Relaxed structures: Fm-3m YSe(100) on P63/mmc InGaO3(11-20)

4 cells of YSe(100) on 1 of InGaO3(11-20), with [001] along [1-100]; the film is strained by +4.7% and +0.2% in the plane and −0.5% along its normal. The learned potential PET-MAD placed the film on the substrate, for up to three pairs of terminations. DFT then relaxed up to 6 Å on each side of the interface, with the rest of the substrate held and the rest of the film rigid, and the same atoms of each slab alone.

The interface (22 Ga, 22 In, 66 O, 20 Se and 20 Y atoms), relaxed in r2SCAN+rVV10:
150
Lattice="5.753 0 0 0 12.0271 0 0 0 44.8" pbc="T T F"
O 3.847 4.84 6.744
O 1.907 10.853 6.748
O 4.141 1.071 6.792
O 1.613 7.084 6.792
O 5.511 9.346 6.849
O 0.245 3.335 6.851
In 0.028 5.654 6.949
In 5.726 11.667 6.949
Ga 4.187 2.96 7.025
Ga 1.568 8.974 7.024
In 2.872 0.064 8.368
O 0.965 1.006 8.388
In 2.881 6.08 8.367
O 4.788 7.021 8.388
O 2.98 2.9 8.493
Ga 1.085 2.981 8.48
O 2.774 8.911 8.493
Ga 4.669 8.995 8.479
O 1.109 4.961 8.653
O 4.646 10.973 8.652
O 0.05 2.939 10.114
O 3.876 4.973 10.109
O 5.703 8.95 10.113
O 1.877 10.986 10.109
In 5.741 0.053 10.159
O 3.823 1.057 10.163
Ga 3.882 3.018 10.175
In 0.012 6.068 10.159
O 1.93 7.071 10.163
Ga 1.872 9.032 10.175
In 2.877 0 11.796
O 0.959 1.052 11.796
Ga 0.959 3.007 11.796
O 2.877 3.007 11.796
O 0.959 4.962 11.796
In 2.877 6.014 11.796
O 4.794 7.065 11.796
O 2.877 9.02 11.796
Ga 4.794 9.02 11.796
O 4.794 10.976 11.796
In 0 0 13.457
O 3.835 1.052 13.457
O 0 3.007 13.457
Ga 3.835 3.007 13.457
O 3.835 4.962 13.457
In 0 6.014 13.457
O 1.918 7.065 13.457
O 0 9.02 13.457
Ga 1.918 9.02 13.457
O 1.918 10.976 13.457
In 2.877 0 15.118
O 0.959 1.052 15.118
Ga 0.959 3.007 15.118
O 2.877 3.007 15.118
O 0.959 4.962 15.118
In 2.877 6.014 15.118
O 4.794 7.065 15.118
O 2.877 9.02 15.118
Ga 4.794 9.02 15.118
O 4.794 10.976 15.118
In 0 0 16.778
O 3.835 1.052 16.778
O 0 3.007 16.778
Ga 3.835 3.007 16.778
O 3.835 4.962 16.778
In 0 6.014 16.778
O 1.918 7.065 16.778
O 0 9.02 16.778
Ga 1.918 9.02 16.778
O 1.918 10.976 16.778
In 2.877 0 18.439
O 0.959 1.052 18.439
Ga 0.959 3.007 18.439
O 2.877 3.007 18.439
O 0.959 4.962 18.439
In 2.877 6.014 18.439
O 4.794 7.065 18.439
O 2.877 9.02 18.439
Ga 4.794 9.02 18.439
O 4.794 10.976 18.439
In 0 0 20.09
O 3.843 1.056 20.135
Ga 3.841 3 20.088
O 3.831 4.939 20.122
In 5.752 5.987 20.07
O 1.905 7.059 20.13
O 0.024 9.044 20.087
Ga 1.915 9.028 20.05
O 0.022 2.998 20.152
O 1.919 10.998 20.151
O 4.739 7.067 21.647
In 2.862 5.99 21.73
O 2.906 9.031 21.695
Ga 4.848 8.994 21.744
O 4.733 10.941 21.735
In 2.87 0.065 21.763
O 2.866 3.003 21.764
O 0.956 4.992 21.827
O 0.912 0.994 21.895
Ga 0.902 3.02 21.851
Ga 2.041 8.783 23.262
In 5.677 6.114 23.43
O 0.157 8.787 23.397
Ga 3.666 2.823 23.466
O 5.551 2.963 23.514
In 5.723 11.803 23.47
O 3.28 0.999 23.725
O 2.264 6.95 23.661
O 2.158 10.368 24.248
O 2.492 4.057 24.282
Y 3.245 5.832 25.389
Y 0.88 3.071 25.49
Y 0.539 9.501 25.63
Y 3.391 11.805 25.562
Se 3.571 8.814 26.406
Se 3.769 2.7 26.543
Se 0.577 5.78 26.508
Se 0.726 0.206 26.593
Se 0.763 8.874 29.14
Se 3.635 5.847 29.219
Se 3.666 11.847 29.221
Y 3.68 2.845 29.315
Se 0.805 2.862 29.26
Y 0.764 5.869 29.328
Y 3.642 8.852 29.273
Y 0.795 11.855 29.362
Y 0.778 2.85 32.154
Se 3.655 2.85 32.154
Se 0.778 5.857 32.154
Y 3.655 5.857 32.154
Y 0.778 8.864 32.154
Se 3.655 8.864 32.154
Se 0.778 11.87 32.154
Y 3.655 11.87 32.154
Se 0.779 2.848 34.94
Se 3.655 5.855 34.94
Se 0.779 8.862 34.94
Se 3.655 11.869 34.94
Y 3.656 2.847 35.062
Y 0.779 5.854 35.062
Y 3.656 8.861 35.062
Y 0.779 11.867 35.062
Y 0.776 2.848 37.645
Y 3.652 5.855 37.645
Y 0.776 8.862 37.645
Y 3.652 11.868 37.645
Se 3.652 2.849 38.013
Se 0.776 5.856 38.013
Se 3.652 8.862 38.013
Se 0.776 11.869 38.013

The strained slab of Fm-3m YSe(100) alone (20 Se and 20 Y atoms), relaxed in r2SCAN+rVV10:
40
Lattice="5.753 0 0 0 12.0271 0 0 0 25.6" pbc="T T F"
Se 3.673 2.81 6.879
Se 0.796 5.817 6.879
Se 3.673 8.823 6.879
Se 0.796 11.83 6.879
Y 0.797 2.81 7.294
Y 3.673 5.817 7.294
Y 0.797 8.823 7.294
Y 3.673 11.83 7.294
Y 3.675 2.809 9.842
Y 0.799 5.816 9.842
Y 3.675 8.823 9.842
Y 0.799 11.829 9.842
Se 0.799 2.809 10.024
Se 3.675 5.816 10.024
Se 0.799 8.823 10.024
Se 3.675 11.829 10.024
Y 0.8 2.812 12.804
Se 3.676 2.812 12.804
Se 0.8 5.818 12.804
Y 3.676 5.818 12.804
Y 0.8 8.825 12.804
Se 3.676 8.825 12.804
Se 0.8 11.832 12.804
Y 3.676 11.832 12.804
Se 0.8 2.81 15.589
Se 3.676 5.817 15.589
Se 0.8 8.824 15.589
Se 3.676 11.83 15.589
Y 3.677 2.809 15.711
Y 0.8 5.816 15.711
Y 3.677 8.822 15.711
Y 0.8 11.829 15.711
Y 0.797 2.81 18.294
Y 3.674 5.817 18.294
Y 0.797 8.823 18.294
Y 3.674 11.83 18.294
Se 3.673 2.811 18.662
Se 0.797 5.817 18.662
Se 3.673 8.824 18.662
Se 0.797 11.831 18.662
